Relaxed structures from a DFT study of P at the Σ5 (001) twist grain boundary in bcc Mo

They can include metastable forms and reference structures, such as a clean host or a free molecule. Learned potentials proposed many of the starting structures, and made any amorphous part.

A periodic cell (163 Mo and 1 P atoms), relaxed in r2SCAN with the first 32 atoms held:
164
Lattice="9.9636 0 0 0 9.9636 0 -1.9842 1.9842 26.1971" pbc="T T T"
Mo 8.542 0.077 0
Mo 5.398 1.915 0
Mo 3.56 5.059 0
Mo 0.416 6.897 0
Mo 2.547 2.244 0.391
Mo 6.412 4.729 0.389
Mo 7.529 7.226 0.391
Mo 1.431 9.711 0.389
Mo 3.637 0.346 1.726
Mo 0.344 1.646 1.73
Mo 8.619 5.328 1.726
Mo 5.326 6.629 1.73
Mo 7.367 2.426 1.924
Mo 4.48 3.487 1.946
Mo 1.596 4.55 1.923
Mo 2.384 7.408 1.924
Mo 9.462 8.469 1.946
Mo 6.578 9.532 1.923
Mo 4.986 2.981 24.251
Mo 1.066 5.079 24.274
Mo 3.925 5.868 24.273
Mo 0.004 7.963 24.251
Mo 6.049 10.062 24.274
Mo -1.057 10.85 24.273
Mo 1.845 2.138 24.471
Mo -1.837 3.827 24.467
Mo 6.827 7.12 24.471
Mo 3.145 8.81 24.467
Mo 6.228 4.914 25.808
Mo -1.239 6.03 25.807
Mo 1.246 9.896 25.808
Mo 3.743 11.012 25.807
Mo 8.489 0.498 3.425
Mo 5.457 1.497 3.413
Mo 2.481 2.45 3.405
Mo 9.466 3.486 3.418
Mo 6.482 4.521 3.396
Mo 3.506 5.473 3.418
Mo 0.474 6.479 3.411
Mo 7.464 7.44 3.4
Mo 4.48 8.47 3.41
Mo 1.494 9.505 3.404
Mo 5.474 6.486 4.949
Mo 3.485 0.488 4.954
Mo 0.492 1.504 4.979
Mo 7.469 2.491 4.995
Mo 4.481 3.482 5.014
Mo 1.498 4.482 5.004
Mo 8.467 5.469 4.954
Mo 2.485 7.476 4.994
Mo 9.463 8.469 5.01
Mo 6.48 9.468 5.008
Mo 5.475 1.495 6.547
Mo 6.475 4.488 6.542
Mo 0.492 6.477 6.528
Mo 4.48 8.468 6.548
Mo 2.489 2.49 6.57
Mo -0.495 3.485 6.557
Mo 3.49 5.469 6.564
Mo 7.467 7.481 6.557
Mo 1.489 9.472 6.552
Mo 8.47 10.458 6.577
Mo 7.48 2.496 8.121
Mo 8.449 5.477 8.103
Mo 5.477 6.478 8.1
Mo 2.505 7.476 8.11
Mo 3.473 10.456 8.114
Mo 0.495 1.495 8.163
Mo 4.485 3.484 8.17
Mo 1.495 4.488 8.171
Mo -0.503 8.463 8.175
Mo 6.473 9.468 8.168
Mo 5.477 1.494 9.642
Mo 0.496 6.476 9.572
Mo 2.494 2.518 9.745
Mo -0.451 3.474 9.712
Mo 6.448 4.483 9.674
Mo 3.472 5.429 9.734
Mo 7.484 7.523 9.73
Mo 4.509 8.471 9.683
Mo 1.443 9.477 9.709
Mo 8.461 10.437 9.754
P 0.505 1.497 11.059
Mo 5.481 6.478 11.14
Mo 7.581 2.578 11.176
Mo 8.341 5.377 11.193
Mo 2.611 7.572 11.187
Mo 3.368 10.378 11.179
Mo 4.748 3.234 11.436
Mo 6.212 9.718 11.436
Mo 1.156 4.991 11.544
Mo -0.15 7.941 11.561
Mo 2.312 2.761 12.497
Mo 8.656 10.191 12.488
Mo 3.56 5.16 12.651
Mo 7.405 7.795 12.651
Mo -0.285 2.974 13.113
Mo 1.287 9.972 13.119
Mo 6.289 5 13.203
Mo 4.684 7.949 13.202
Mo 6.804 2.014 13.457
Mo -0.826 5.937 13.508
Mo 1.837 7.008 13.509
Mo 4.166 10.936 13.458
Mo 4.877 3.093 14.817
Mo 1.118 4.836 14.813
Mo -0.107 8.102 14.82
Mo 6.092 9.852 14.815
Mo 1.952 1.933 14.947
Mo -0.946 11.008 14.944
Mo 7.982 3.969 14.972
Mo 4.036 6.041 15.021
Mo 6.937 6.901 15.02
Mo 2.99 8.978 14.972
Mo 6.954 1.982 16.479
Mo -0.004 2.988 16.467
Mo 2.992 3.974 16.486
Mo 5.988 4.954 16.499
Mo -0.959 5.967 16.505
Mo 1.967 6.976 16.5
Mo 4.984 7.989 16.494
Mo 7.979 8.967 16.483
Mo 1.01 9.954 16.473
Mo 4.018 10.96 16.483
Mo 4.98 2.983 18.033
Mo 1.009 4.973 18.033
Mo -0.003 7.972 18.03
Mo 5.99 9.961 18.035
Mo 1.996 1.985 18.062
Mo 7.977 3.975 18.07
Mo 3.995 5.973 18.075
Mo 6.978 6.968 18.083
Mo 2.993 8.965 18.07
Mo -0.986 10.955 18.053
Mo 6.977 1.987 19.628
Mo 0.004 2.982 19.631
Mo 2.994 3.976 19.632
Mo 5.99 4.973 19.646
Mo -0.99 5.971 19.643
Mo 1.994 6.971 19.634
Mo 4.984 7.968 19.64
Mo 7.976 8.958 19.631
Mo 1.005 9.957 19.637
Mo 3.991 10.956 19.638
Mo 1.988 1.987 21.236
Mo 4.987 2.983 21.187
Mo 7.987 3.975 21.24
Mo 1 4.979 21.193
Mo 3.989 5.968 21.202
Mo 6.972 6.97 21.243
Mo 0.006 7.966 21.186
Mo 3.005 8.959 21.24
Mo 5.982 9.963 21.194
Mo -0.991 10.95 21.196
Mo 6.977 2.006 22.774
Mo 0.005 2.981 22.78
Mo 2.997 3.957 22.78
Mo 6.021 4.98 22.796
Mo -1.027 5.965 22.794
Mo 1.994 6.988 22.775
Mo 4.987 7.966 22.783
Mo 7.98 8.94 22.779
Mo 1.039 9.962 22.794
Mo 3.953 10.949 22.793

A periodic cell (163 Mo and 1 P atoms), relaxed in r2SCAN with the first 32 atoms held:
164
Lattice="9.9636 0 0 0 9.9636 0 -1.9842 1.9842 26.1971" pbc="T T T"
Mo 8.542 0.077 0
Mo 5.398 1.915 0
Mo 3.56 5.059 0
Mo 0.416 6.897 0
Mo 2.547 2.244 0.391
Mo 6.412 4.729 0.389
Mo 7.529 7.226 0.391
Mo 1.431 9.711 0.389
Mo 3.637 0.346 1.726
Mo 0.344 1.646 1.73
Mo 8.619 5.328 1.726
Mo 5.326 6.629 1.73
Mo 7.367 2.426 1.924
Mo 4.48 3.487 1.946
Mo 1.596 4.55 1.923
Mo 2.384 7.408 1.924
Mo 9.462 8.469 1.946
Mo 6.578 9.532 1.923
Mo 4.986 2.981 24.251
Mo 1.066 5.079 24.274
Mo 3.925 5.868 24.273
Mo 0.004 7.963 24.251
Mo 6.049 10.062 24.274
Mo -1.057 10.85 24.273
Mo 1.845 2.138 24.471
Mo -1.837 3.827 24.467
Mo 6.827 7.12 24.471
Mo 3.145 8.81 24.467
Mo 6.228 4.914 25.808
Mo -1.239 6.03 25.807
Mo 1.246 9.896 25.808
Mo 3.743 11.012 25.807
Mo 8.484 0.502 3.419
Mo 5.453 1.506 3.412
Mo 2.479 2.463 3.401
Mo 9.459 3.495 3.41
Mo 6.473 4.53 3.396
Mo 3.501 5.487 3.419
Mo 0.47 6.488 3.415
Mo 7.461 7.443 3.401
Mo 4.478 8.476 3.408
Mo 1.493 9.513 3.394
Mo 3.478 0.505 4.946
Mo 0.486 1.521 4.946
Mo 8.462 5.487 4.948
Mo 5.467 6.502 4.949
Mo 7.461 2.508 4.986
Mo 4.476 3.504 5.001
Mo 1.49 4.502 4.996
Mo 2.477 7.489 4.991
Mo 9.457 8.485 5.005
Mo 6.472 9.483 4.995
Mo 5.463 1.522 6.548
Mo 9.455 3.51 6.55
Mo 6.461 4.511 6.542
Mo 4.473 8.492 6.54
Mo 1.477 9.494 6.539
Mo 8.457 0.517 6.562
Mo 2.477 2.52 6.551
Mo 3.477 5.502 6.563
Mo 0.482 6.501 6.555
Mo 7.459 7.494 6.551
Mo 0.479 1.528 8.097
Mo 7.462 2.518 8.112
Mo 8.448 5.51 8.105
Mo 5.463 6.508 8.111
Mo 2.478 7.506 8.124
Mo 6.457 9.503 8.148
Mo 3.46 10.503 8.092
Mo 4.47 3.516 8.154
Mo 1.479 4.53 8.159
Mo -0.514 8.488 8.163
Mo 5.456 1.545 9.679
Mo 2.478 2.575 9.702
Mo -0.5 3.518 9.686
Mo 6.437 4.529 9.676
Mo 3.465 5.506 9.715
Mo 0.492 6.512 9.693
Mo 7.455 7.544 9.7
Mo 4.478 8.535 9.657
Mo 1.447 9.515 9.676
Mo 8.42 10.444 9.721
Mo 0.473 1.537 11.155
Mo 7.545 2.587 11.172
Mo 8.35 5.449 11.172
Mo 5.44 6.563 11.192
Mo 2.597 7.652 11.208
Mo 3.347 10.476 11.158
Mo 4.615 3.405 11.369
Mo 1.344 4.686 11.392
Mo -0.327 8.328 11.386
Mo 6.242 9.667 11.379
Mo 2.43 2.79 12.709
Mo 3.577 5.324 12.711
Mo 7.402 7.704 12.684
Mo 8.488 10.211 12.681
Mo 6.503 4.78 13.017
Mo -0.456 3.081 13.086
Mo 1.314 9.975 13.162
Mo 6.733 2.017 13.5
Mo -0.741 5.912 13.493
Mo 1.728 7.002 13.48
Mo 4.226 10.917 13.451
P 5.051 7.616 13.565
Mo 4.833 3.142 14.791
Mo 1.16 4.798 14.83
Mo -0.122 8.103 14.824
Mo 6.15 9.683 14.768
Mo 3.099 8.895 14.882
Mo 1.957 1.85 15.008
Mo -0.927 11.019 15.022
Mo 7.992 3.948 15.062
Mo 4.067 5.98 15.085
Mo 6.972 6.817 15.085
Mo 6.948 1.937 16.477
Mo 0.019 2.965 16.506
Mo 2.998 3.93 16.527
Mo 6.014 4.904 16.55
Mo -0.924 5.944 16.513
Mo 1.988 6.954 16.471
Mo 5.017 7.944 16.545
Mo 8.003 8.931 16.514
Mo 1.035 9.91 16.492
Mo 4.05 10.903 16.457
Mo 4.99 2.944 18.034
Mo 0.016 7.946 18.04
Mo 6.007 9.927 18.034
Mo 2.012 1.947 18.088
Mo 7.997 3.946 18.112
Mo 1.029 4.948 18.051
Mo 4.002 5.942 18.098
Mo 7.003 6.932 18.115
Mo 3.01 8.937 18.054
Mo -0.975 10.932 18.082
Mo 6.986 1.963 19.634
Mo 0.017 2.96 19.647
Mo 3.005 3.953 19.646
Mo 2.007 6.954 19.631
Mo 4.998 7.946 19.645
Mo 7.992 8.938 19.643
Mo 1.021 9.934 19.644
Mo 4.001 10.93 19.633
Mo 5.997 4.948 19.666
Mo -0.976 5.952 19.651
Mo 1.997 1.971 21.248
Mo 4.995 2.964 21.192
Mo 1.013 4.965 21.204
Mo 3.998 5.953 21.21
Mo 0.014 7.95 21.195
Mo 3.013 8.943 21.239
Mo 5.991 9.947 21.198
Mo -0.982 10.935 21.209
Mo 7.996 3.961 21.257
Mo 6.977 6.955 21.255
Mo 6.979 1.998 22.778
Mo 0.008 2.975 22.787
Mo 3 3.949 22.784
Mo 6.027 4.971 22.803
Mo -1.023 5.959 22.799
Mo 2 6.982 22.776
Mo 4.99 7.956 22.786
Mo 7.983 8.933 22.783
Mo 1.044 9.953 22.796
Mo 3.958 10.938 22.791

A slab (163 Mo and 1 P atoms), relaxed in r2SCAN with the first 32 atoms held:
164
Lattice="9.9636 0 0 0 9.9636 0 0 0 38.3" pbc="T T F"
Mo 6.091 0.108 15.738
Mo 8.925 0.887 15.743
Mo 5.013 2.987 15.703
Mo 1.109 5.09 15.738
Mo 3.943 5.869 15.743
Mo 0.031 7.969 15.703
Mo 1.841 2.189 15.95
Mo 8.189 3.787 15.952
Mo 6.823 7.171 15.95
Mo 3.207 8.769 15.952
Mo 3.747 1.057 17.239
Mo 6.282 4.921 17.241
Mo 8.729 6.039 17.239
Mo 1.3 9.903 17.241
Mo 6.525 2.136 17.725
Mo 3.495 3.86 17.706
Mo 1.543 7.118 17.725
Mo 8.477 8.842 17.706
Mo 9.441 1.721 18.032
Mo 0.591 4.265 18.031
Mo 4.458 6.703 18.032
Mo 5.572 9.247 18.031
Mo 1.653 2.368 19.405
Mo 8.374 3.621 19.4
Mo 6.635 7.35 19.405
Mo 3.392 8.603 19.4
Mo 7.506 0.505 19.589
Mo 4.61 1.551 19.585
Mo 5.417 4.436 19.588
Mo 2.524 5.487 19.589
Mo 9.592 6.533 19.585
Mo 0.435 9.418 19.588
Mo 8.781 1.109 6.5
Mo 2.245 1.885 6.504
Mo 4.793 3.099 6.502
Mo 8.227 3.881 6.504
Mo 0.807 5.091 6.501
Mo 4.243 5.868 6.501
Mo 6.787 7.077 6.504
Mo 0.256 7.86 6.502
Mo 2.804 9.075 6.504
Mo 6.233 9.85 6.5
Mo 1.017 0.008 7.944
Mo 4.032 0.987 7.944
Mo 6.994 1.999 7.941
Mo 0.048 2.98 7.94
Mo 3.009 3.991 7.943
Mo 6.026 4.974 7.946
Mo 8.988 5.984 7.946
Mo 2.041 6.968 7.943
Mo 5.002 7.979 7.94
Mo 8.02 8.959 7.941
Mo 6.014 0.001 9.538
Mo 8.999 0.994 9.538
Mo 5.012 2.988 9.534
Mo 8.007 3.983 9.549
Mo 1.026 4.986 9.538
Mo 4.024 5.973 9.538
Mo 7.006 6.976 9.549
Mo 0.038 7.971 9.534
Mo 3.021 8.967 9.55
Mo 2.029 1.992 9.55
Mo 4.015 0.996 11.111
Mo 7.005 1.994 11.098
Mo 0.035 2.988 11.098
Mo 3.024 3.982 11.099
Mo 6.018 4.98 11.109
Mo 8.996 5.979 11.109
Mo 2.026 6.977 11.099
Mo 5.015 7.97 11.098
Mo 8.008 8.964 11.098
Mo 1.034 9.962 11.11
Mo 6.013 0.007 12.674
Mo 9 0.988 12.675
Mo 2.018 1.996 12.721
Mo 5.014 2.99 12.665
Mo 8.017 3.981 12.721
Mo 1.026 4.992 12.673
Mo 4.023 5.967 12.674
Mo 6.997 6.978 12.721
Mo 0.035 7.969 12.665
Mo 3.032 8.962 12.721
Mo 7.007 2.013 14.229
Mo 0.034 2.988 14.222
Mo 3.026 3.965 14.229
Mo 2.024 6.994 14.229
Mo 5.016 7.972 14.222
Mo 8.007 8.947 14.229
Mo 1.073 0.007 14.261
Mo 3.977 0.988 14.26
Mo 6.051 4.99 14.26
Mo 8.961 5.968 14.259
Mo 7.504 5.485 21.049
Mo 2.522 0.504 21.052
Mo 9.501 1.537 21.055
Mo 6.526 2.493 21.064
Mo 3.5 3.495 21.064
Mo 0.529 4.455 21.054
Mo 4.518 6.517 21.053
Mo 1.544 7.475 21.063
Mo 8.481 8.478 21.062
Mo 5.509 9.436 21.053
Mo 1.528 2.487 22.624
Mo 8.5 3.502 22.621
Mo 6.51 7.469 22.618
Mo 3.517 8.485 22.622
Mo 7.504 0.504 22.657
Mo 4.516 1.502 22.658
Mo 5.508 4.49 22.658
Mo 2.521 5.485 22.657
Mo 9.499 6.482 22.658
Mo 0.527 9.472 22.657
Mo 2.52 0.502 24.196
Mo 9.496 1.506 24.197
Mo 6.511 2.498 24.192
Mo 3.517 3.49 24.203
Mo 0.53 4.488 24.196
Mo 7.504 5.485 24.193
Mo 4.515 6.486 24.193
Mo 1.529 7.479 24.191
Mo 8.499 8.473 24.199
Mo 5.511 9.47 24.192
Mo 7.502 0.506 25.802
Mo 4.522 1.504 25.801
Mo 1.528 2.496 25.805
Mo 8.497 3.489 25.794
Mo 5.511 4.488 25.801
Mo 2.517 5.488 25.803
Mo 9.502 6.484 25.801
Mo 6.509 7.478 25.77
Mo 3.515 8.473 25.793
Mo 0.532 9.47 25.801
Mo 2.52 0.494 27.349
Mo 9.486 1.501 27.347
Mo 6.508 2.496 27.315
Mo 0.53 4.5 27.347
Mo 7.515 5.48 27.34
Mo 4.51 6.469 27.338
Mo 1.527 7.478 27.314
Mo 8.505 8.486 27.341
Mo 5.498 9.476 27.336
Mo 3.529 3.492 27.351
Mo 1.526 2.495 28.947
Mo 6.508 7.477 28.889
Mo 7.477 0.516 28.968
Mo 4.518 1.522 28.979
Mo 8.499 3.474 28.978
Mo 5.537 4.478 28.97
Mo 2.501 5.487 28.979
Mo 9.509 6.509 28.97
Mo 3.508 8.449 28.968
Mo 0.55 9.468 28.978
Mo 6.511 2.496 30.32
Mo 1.527 7.479 30.318
Mo 2.61 0.573 30.407
Mo 9.565 1.412 30.406
Mo 3.448 3.581 30.407
Mo 0.44 4.42 30.405
Mo 7.541 5.62 30.417
Mo 4.647 6.448 30.418
Mo 8.366 8.513 30.42
Mo 5.473 9.34 30.416
P 1.525 2.497 31.542
Mo 6.506 7.482 31.791

A slab (164 Mo and 1 P atoms), relaxed in r2SCAN with the first 32 atoms held:
165
Lattice="9.9636 0 0 0 9.9636 0 0 0 38.3" pbc="T T F"
Mo 6.091 0.108 15.738
Mo 8.925 0.887 15.743
Mo 5.013 2.987 15.703
Mo 1.109 5.09 15.738
Mo 3.943 5.869 15.743
Mo 0.031 7.969 15.703
Mo 1.841 2.189 15.95
Mo 8.189 3.787 15.952
Mo 6.823 7.171 15.95
Mo 3.207 8.769 15.952
Mo 3.747 1.057 17.239
Mo 6.282 4.921 17.241
Mo 8.729 6.039 17.239
Mo 1.3 9.903 17.241
Mo 6.525 2.136 17.725
Mo 3.495 3.86 17.706
Mo 1.543 7.118 17.725
Mo 8.477 8.842 17.706
Mo 9.441 1.721 18.032
Mo 0.591 4.265 18.031
Mo 4.458 6.703 18.032
Mo 5.572 9.247 18.031
Mo 1.653 2.368 19.405
Mo 8.374 3.621 19.4
Mo 6.635 7.35 19.405
Mo 3.392 8.603 19.4
Mo 7.506 0.505 19.589
Mo 4.61 1.551 19.585
Mo 5.417 4.436 19.588
Mo 2.524 5.487 19.589
Mo 9.592 6.533 19.585
Mo 0.435 9.418 19.588
P 3.985 0.937 5.393
Mo 6.009 0.043 6.489
Mo 8.922 0.794 6.524
Mo 2.071 2.068 6.484
Mo 5.015 2.918 6.493
Mo 8.064 4.185 6.516
Mo 0.93 4.766 6.499
Mo 4.079 6.205 6.511
Mo 6.877 6.812 6.526
Mo 0.224 8.149 6.494
Mo 2.967 8.889 6.456
Mo 7.012 1.978 7.907
Mo 0.008 2.981 7.93
Mo 3.027 3.983 7.908
Mo 9.006 5.989 7.922
Mo 2.02 6.964 7.934
Mo 8.013 8.947 7.938
Mo 1.03 0.024 7.953
Mo 4.028 1.001 7.977
Mo 6.007 4.973 7.953
Mo 5.026 7.98 7.954
Mo 8.992 0.992 9.549
Mo 5.023 2.995 9.542
Mo 8.004 3.981 9.544
Mo 1.027 4.979 9.525
Mo 4.013 5.971 9.54
Mo 0.041 7.969 9.535
Mo 3.019 8.962 9.544
Mo 6.026 9.962 9.547
Mo 2.019 2.011 9.553
Mo 7.014 6.965 9.563
Mo 1.033 0.002 11.105
Mo 4.016 1.002 11.103
Mo 7.007 1.994 11.089
Mo 0.033 2.987 11.093
Mo 3.028 3.984 11.087
Mo 6.017 4.982 11.107
Mo 9.004 5.979 11.102
Mo 2.025 6.975 11.098
Mo 5.016 7.971 11.1
Mo 8.01 8.961 11.094
Mo 6.012 0.011 12.676
Mo 9.004 0.985 12.678
Mo 2.016 1.999 12.723
Mo 5.014 2.987 12.666
Mo 8.015 3.982 12.719
Mo 1.029 4.991 12.669
Mo 4.022 5.969 12.676
Mo 7 6.978 12.725
Mo 0.038 7.973 12.665
Mo 3.035 8.962 12.72
Mo 7.005 2.013 14.228
Mo 0.034 2.989 14.222
Mo 3.026 3.965 14.226
Mo 2.025 6.995 14.23
Mo 5.016 7.972 14.223
Mo 8.008 8.947 14.227
Mo 1.071 0.008 14.259
Mo 3.978 0.988 14.26
Mo 6.054 4.992 14.259
Mo 8.961 5.967 14.256
Mo 2.522 0.504 21.051
Mo 9.501 1.537 21.054
Mo 6.526 2.494 21.066
Mo 3.499 3.496 21.064
Mo 0.528 4.455 21.055
Mo 7.504 5.486 21.051
Mo 4.519 6.518 21.055
Mo 1.544 7.476 21.066
Mo 8.481 8.478 21.064
Mo 5.51 9.437 21.054
Mo 1.528 2.488 22.621
Mo 8.499 3.503 22.622
Mo 6.51 7.47 22.621
Mo 3.517 8.485 22.622
Mo 7.503 0.505 22.658
Mo 4.517 1.502 22.659
Mo 5.509 4.49 22.658
Mo 2.521 5.487 22.658
Mo 9.499 6.484 22.658
Mo 0.527 9.472 22.658
Mo 2.521 0.503 24.197
Mo 9.496 1.507 24.197
Mo 6.511 2.498 24.196
Mo 3.518 3.492 24.203
Mo 0.531 4.49 24.196
Mo 7.503 5.485 24.197
Mo 4.514 6.488 24.197
Mo 1.529 7.48 24.196
Mo 8.499 8.473 24.203
Mo 5.513 9.472 24.196
Mo 7.501 0.508 25.804
Mo 4.522 1.503 25.803
Mo 1.528 2.497 25.782
Mo 8.497 3.493 25.795
Mo 5.511 4.489 25.802
Mo 2.52 5.49 25.804
Mo 9.504 6.485 25.803
Mo 6.51 7.479 25.782
Mo 3.515 8.474 25.796
Mo 0.529 9.471 25.802
Mo 2.521 0.496 27.344
Mo 9.487 1.503 27.342
Mo 6.509 2.498 27.317
Mo 3.529 3.493 27.345
Mo 0.53 4.502 27.341
Mo 7.503 5.477 27.345
Mo 4.505 6.484 27.342
Mo 1.527 7.48 27.317
Mo 8.511 8.475 27.345
Mo 5.512 9.483 27.341
Mo 1.526 2.497 28.899
Mo 6.508 7.479 28.899
Mo 7.484 0.514 28.982
Mo 4.525 1.523 28.984
Mo 8.492 3.476 28.982
Mo 5.531 4.482 28.982
Mo 2.502 5.497 28.982
Mo 9.506 6.504 28.984
Mo 3.51 8.458 28.983
Mo 0.549 9.464 28.982
Mo 6.51 2.5 30.324
Mo 1.527 7.483 30.324
Mo 2.535 0.636 30.422
Mo 9.625 1.488 30.421
Mo 3.388 3.509 30.424
Mo 0.515 4.363 30.42
Mo 7.517 5.617 30.422
Mo 4.644 6.47 30.421
Mo 8.37 8.491 30.424
Mo 5.497 9.343 30.42
Mo 1.525 2.5 31.806
Mo 6.507 7.481 31.806

A slab (164 Mo and 1 P atoms), relaxed in r2SCAN with the first 32 atoms held:
165
Lattice="9.9636 0 0 0 9.9636 0 0 0 38.3" pbc="T T F"
Mo 6.091 0.108 15.738
Mo 8.925 0.887 15.743
Mo 5.013 2.987 15.703
Mo 1.109 5.09 15.738
Mo 3.943 5.869 15.743
Mo 0.031 7.969 15.703
Mo 1.841 2.189 15.95
Mo 8.189 3.787 15.952
Mo 6.823 7.171 15.95
Mo 3.207 8.769 15.952
Mo 3.747 1.057 17.239
Mo 6.282 4.921 17.241
Mo 8.729 6.039 17.239
Mo 1.3 9.903 17.241
Mo 6.525 2.136 17.725
Mo 3.495 3.86 17.706
Mo 1.543 7.118 17.725
Mo 8.477 8.842 17.706
Mo 9.441 1.721 18.032
Mo 0.591 4.265 18.031
Mo 4.458 6.703 18.032
Mo 5.572 9.247 18.031
Mo 1.653 2.368 19.405
Mo 8.374 3.621 19.4
Mo 6.635 7.35 19.405
Mo 3.392 8.603 19.4
Mo 7.506 0.505 19.589
Mo 4.61 1.551 19.585
Mo 5.417 4.436 19.588
Mo 2.524 5.487 19.589
Mo 9.592 6.533 19.585
Mo 0.435 9.418 19.588
Mo 8.779 1.11 6.5
Mo 2.245 1.885 6.504
Mo 4.792 3.1 6.502
Mo 8.227 3.881 6.504
Mo 0.806 5.091 6.501
Mo 4.242 5.868 6.501
Mo 6.786 7.078 6.504
Mo 0.256 7.859 6.502
Mo 2.803 9.075 6.504
Mo 6.233 9.85 6.5
Mo 1.017 0.008 7.944
Mo 4.032 0.988 7.944
Mo 6.993 2 7.941
Mo 0.047 2.98 7.94
Mo 3.008 3.991 7.943
Mo 6.025 4.974 7.946
Mo 8.987 5.985 7.946
Mo 2.04 6.968 7.943
Mo 5.001 7.979 7.94
Mo 8.019 8.96 7.941
Mo 6.013 0.001 9.538
Mo 8.999 0.994 9.538
Mo 2.028 1.992 9.55
Mo 5.011 2.988 9.534
Mo 8.007 3.983 9.549
Mo 1.025 4.986 9.538
Mo 4.023 5.973 9.538
Mo 7.005 6.976 9.549
Mo 0.037 7.971 9.534
Mo 3.02 8.967 9.55
Mo 4.015 0.997 11.11
Mo 7.005 1.995 11.098
Mo 0.034 2.988 11.098
Mo 3.024 3.982 11.099
Mo 6.017 4.98 11.109
Mo 8.995 5.979 11.109
Mo 2.025 6.977 11.099
Mo 5.015 7.971 11.098
Mo 8.007 8.965 11.098
Mo 1.034 9.963 11.111
Mo 6.013 0.007 12.674
Mo 9 0.988 12.675
Mo 2.017 1.996 12.721
Mo 5.014 2.99 12.665
Mo 8.016 3.981 12.721
Mo 1.026 4.992 12.673
Mo 4.023 5.967 12.674
Mo 6.996 6.978 12.721
Mo 0.035 7.969 12.665
Mo 3.031 8.963 12.721
Mo 7.006 2.013 14.229
Mo 0.033 2.988 14.222
Mo 3.026 3.965 14.229
Mo 2.024 6.994 14.23
Mo 5.016 7.972 14.222
Mo 8.007 8.947 14.229
Mo 1.073 0.007 14.261
Mo 3.976 0.988 14.26
Mo 6.051 4.991 14.26
Mo 8.961 5.968 14.259
Mo 2.522 0.502 21.052
Mo 9.5 1.535 21.055
Mo 6.527 2.493 21.067
Mo 3.5 3.495 21.063
Mo 0.529 4.453 21.054
Mo 7.505 5.485 21.051
Mo 4.52 6.518 21.054
Mo 1.545 7.474 21.067
Mo 8.482 8.477 21.065
Mo 5.51 9.436 21.054
Mo 1.528 2.486 22.62
Mo 8.499 3.501 22.621
Mo 6.51 7.468 22.622
Mo 3.518 8.482 22.622
Mo 7.504 0.502 22.656
Mo 4.517 1.499 22.658
Mo 5.51 4.487 22.654
Mo 2.521 5.486 22.658
Mo 9.5 6.482 22.656
Mo 0.528 9.469 22.659
Mo 2.522 0.499 24.201
Mo 9.497 1.502 24.196
Mo 6.511 2.495 24.195
Mo 3.518 3.49 24.199
Mo 0.531 4.487 24.195
Mo 7.502 5.482 24.198
Mo 4.514 6.486 24.198
Mo 1.531 7.477 24.2
Mo 8.501 8.468 24.203
Mo 5.513 9.468 24.195
Mo 7.503 0.502 25.8
Mo 4.522 1.498 25.804
Mo 1.53 2.495 25.779
Mo 8.497 3.489 25.795
Mo 5.508 4.483 25.797
Mo 2.52 5.487 25.803
Mo 9.501 6.485 25.8
Mo 6.508 7.476 25.787
Mo 3.514 8.471 25.798
Mo 0.532 9.469 25.807
Mo 9.487 1.495 27.338
Mo 6.516 2.501 27.314
Mo 3.528 3.487 27.333
Mo 0.528 4.493 27.34
Mo 7.505 5.47 27.349
Mo 1.518 7.471 27.332
Mo 8.513 8.467 27.347
Mo 5.529 9.486 27.344
Mo 2.518 0.499 27.364
Mo 4.515 6.47 27.352
Mo 1.517 2.501 28.894
Mo 6.512 7.475 28.906
Mo 3.524 8.454 28.93
Mo 7.498 0.525 28.965
Mo 4.51 1.525 28.975
Mo 8.501 3.472 28.995
Mo 5.53 4.473 28.971
Mo 2.502 5.471 28.966
Mo 9.478 6.487 28.978
Mo 0.555 9.467 28.986
Mo 6.501 2.468 30.318
Mo 9.634 1.511 30.413
Mo 3.41 3.494 30.409
Mo 0.522 4.407 30.413
Mo 7.501 5.603 30.439
Mo 1.591 7.47 30.381
Mo 8.39 8.434 30.427
Mo 5.537 9.394 30.443
Mo 2.546 0.569 30.517
Mo 4.593 6.487 30.453
P 3.513 8.485 31.559
Mo 1.547 2.5 31.799
Mo 6.529 7.486 31.819
